Relaxed structures: P6/mmm TaB2(0001) on P-4m2 AlGaAs2(112) [zincblende (110)]

11 cells of TaB2(0001) on 2 of AlGaAs2(112), with [5-4-10] along [11-1]; the film is strained by +3.2% and −3.1% in the plane and +0.1% along its normal. The learned potential PET-MAD placed the film on the substrate, for up to three pairs of terminations. DFT then relaxed up to 6 Å on each side of the interface, with the rest of the substrate held and the rest of the film rigid, and the same atoms of each slab alone.

The strained slab of P6/mmm TaB2(0001) alone (88 B and 44 Ta atoms), relaxed in r2SCAN+rVV10:
132
Lattice="0 8.0066 0 -11.3021 0 0 0 0 25.6" pbc="T T F"
Ta -1.606 0.176 7.129
Ta -9.826 0.904 7.129
Ta -6.743 1.632 7.129
Ta -3.661 2.36 7.129
Ta -0.579 3.088 7.129
Ta -8.798 3.816 7.129
Ta -5.716 4.543 7.129
Ta -2.634 5.271 7.129
Ta -10.853 5.999 7.129
Ta -7.771 6.727 7.129
Ta -4.688 7.455 7.129
B -8.109 0.423 8.635
B -3.323 0.657 8.634
B -5.027 1.151 8.635
B -0.24 1.385 8.635
B -1.944 1.879 8.635
B -8.46 2.113 8.635
B -10.164 2.607 8.635
B -5.378 2.841 8.635
B -7.082 3.335 8.635
B -2.295 3.568 8.635
B -3.999 4.062 8.635
B -10.515 4.296 8.635
B -0.917 4.79 8.635
B -7.433 5.024 8.635
B -9.136 5.518 8.635
B -4.35 5.752 8.635
B -6.054 6.246 8.635
B -1.268 6.48 8.635
B -2.972 6.974 8.635
B -9.487 7.208 8.635
B -11.191 7.702 8.635
B -6.405 7.936 8.635
Ta -1.606 0.176 10.304
Ta -9.825 0.904 10.304
Ta -6.743 1.632 10.304
Ta -3.661 2.36 10.304
Ta -0.578 3.088 10.304
Ta -8.798 3.816 10.304
Ta -5.716 4.543 10.304
Ta -2.633 5.271 10.304
Ta -10.853 5.999 10.304
Ta -7.771 6.727 10.304
Ta -4.688 7.455 10.304
B -8.11 0.418 11.956
B -3.321 0.662 11.956
B -5.028 1.146 11.956
B -0.239 1.39 11.956
B -1.945 1.874 11.956
B -8.459 2.118 11.956
B -10.165 2.602 11.956
B -5.376 2.845 11.956
B -7.083 3.33 11.956
B -2.294 3.573 11.956
B -4 4.058 11.956
B -10.514 4.301 11.956
B -0.918 4.786 11.956
B -7.431 5.029 11.956
B -9.138 5.513 11.956
B -4.349 5.757 11.956
B -6.055 6.241 11.956
B -1.266 6.485 11.956
B -2.973 6.969 11.956
B -9.486 7.213 11.956
B -11.193 7.697 11.956
B -6.404 7.941 11.956
Ta -1.606 0.176 13.612
Ta -9.826 0.904 13.612
Ta -6.743 1.632 13.612
Ta -3.661 2.36 13.612
Ta -0.579 3.087 13.612
Ta -8.798 3.815 13.612
Ta -5.716 4.543 13.612
Ta -2.633 5.271 13.612
Ta -10.853 5.999 13.612
Ta -7.771 6.727 13.612
Ta -4.688 7.455 13.612
B -8.11 0.42 15.253
B -3.323 0.659 15.253
B -5.027 1.148 15.253
B -0.24 1.387 15.253
B -1.945 1.876 15.253
B -8.46 2.115 15.253
B -10.165 2.604 15.253
B -5.378 2.843 15.253
B -7.082 3.332 15.253
B -2.295 3.571 15.253
B -4 4.059 15.253
B -10.515 4.299 15.253
B -0.917 4.787 15.253
B -7.433 5.027 15.253
B -9.137 5.515 15.253
B -4.35 5.755 15.253
B -6.055 6.243 15.253
B -1.268 6.482 15.253
B -2.972 6.971 15.253
B -9.487 7.21 15.253
B -11.192 7.699 15.253
B -6.405 7.938 15.253
Ta -1.606 0.174 16.89
Ta -9.826 0.902 16.89
Ta -6.743 1.63 16.89
Ta -3.661 2.358 16.89
Ta -0.579 3.086 16.89
Ta -8.798 3.813 16.89
Ta -5.716 4.541 16.89
Ta -2.634 5.269 16.89
Ta -10.853 5.997 16.89
Ta -7.771 6.725 16.89
Ta -4.688 7.453 16.89
B -8.106 0.423 18.52
B -3.322 0.653 18.52
B -5.024 1.151 18.52
B -0.239 1.381 18.52
B -1.941 1.878 18.52
B -8.459 2.108 18.52
B -10.161 2.606 18.52
B -5.376 2.836 18.52
B -7.079 3.334 18.52
B -2.294 3.564 18.52
B -3.996 4.062 18.52
B -10.514 4.292 18.52
B -0.914 4.79 18.52
B -7.431 5.02 18.52
B -9.133 5.518 18.52
B -4.349 5.748 18.52
B -6.051 6.246 18.52
B -1.267 6.476 18.52
B -2.969 6.973 18.52
B -9.486 7.204 18.52
B -11.188 7.701 18.52
B -6.404 7.931 18.52
